SrCu5 (F-43m)

This crystal was derived from SrAu5 (F-43m; itself a constructed crystal) by replacing Au by Cu.

How was it computed?
Our DFT code relaxed the cell in r2SCAN, with our DFT code's soft PAW datasets, plane waves to 500 eV, Gaussian smearing of 0.1 eV. A copy was also relaxed with the hybrid HSE06 (our DFT code) and PBEsol (our DFT code).

Computing times, on virtual CPUs of a shared AMD EPYC server
Method | k-points | One run
r2SCAN (our DFT code) | 9×9×9 | 42 s on 1 CPU
r2SCAN (VASP) | 9×9×9 | not given
PBEsol (our DFT code) | 9×9×9 | 25 s on 1 CPU
mBEEF (VASP) | 9×9×9 | not given
r2SCAN+SOC (our DFT code) | 9×9×9 | 64 s on 1 CPU
HSE06 (our DFT code) | 7×7×7 | 34 s on 6 CPUs
One run is the wall time to compute the 6-atom cell from scratch, at fixed geometry with those k-points, plus any analysis of its bands, orbitals and charges, which differs between methods.

HSE06 tends to make a metal's bands too wide and its moments too large, so a GGA is often nearer to measurement. The density of states is a broadened average over interpolated bands, and can be 20% or more from the value at the Fermi level itself.

Where are the atoms?
data_SrCu5
_symmetry_space_group_name_H-M 'F-43m'
_symmetry_Int_Tables_number 216
_cell_length_a 7.155
_cell_length_b 7.155
_cell_length_c 7.155
_cell_angle_alpha 90
_cell_angle_beta 90
_cell_angle_gamma 90
loop_
_atom_site_label
_atom_site_fract_x
_atom_site_fract_y
_atom_site_fract_z
Sr1 0 0 0
Cu1 0.25 0.25 0.25
Cu2 0.1231 0.1231 0.6231

What does the calculation predict?
Property | Method and value
Formation energy (eV/atom) | r2SCAN gives 0.092, HSE06 gives 0.054, PBEsol gives 0.082
Volume per atom (Å³) | r2SCAN gives 15.26, HSE06 gives 16.15, PBEsol gives 14.87
Bulk modulus (GPa) | PBEsol gives 94
Density of states at E_F (states/eV per atom) | r2SCAN gives 0.56, HSE06 gives 0.47, PBEsol gives 0.57
Shear modulus (GPa) | PBEsol gives 18
Debye temperature from elasticity (K) | PBEsol gives 213

It has no band gap in r2SCAN. It has none in HSE06 either.

What is known of its stability?
At 0 K, r2SCAN finds no imaginary vibration at the zone centre. In r2SCAN it is unstable against its elements.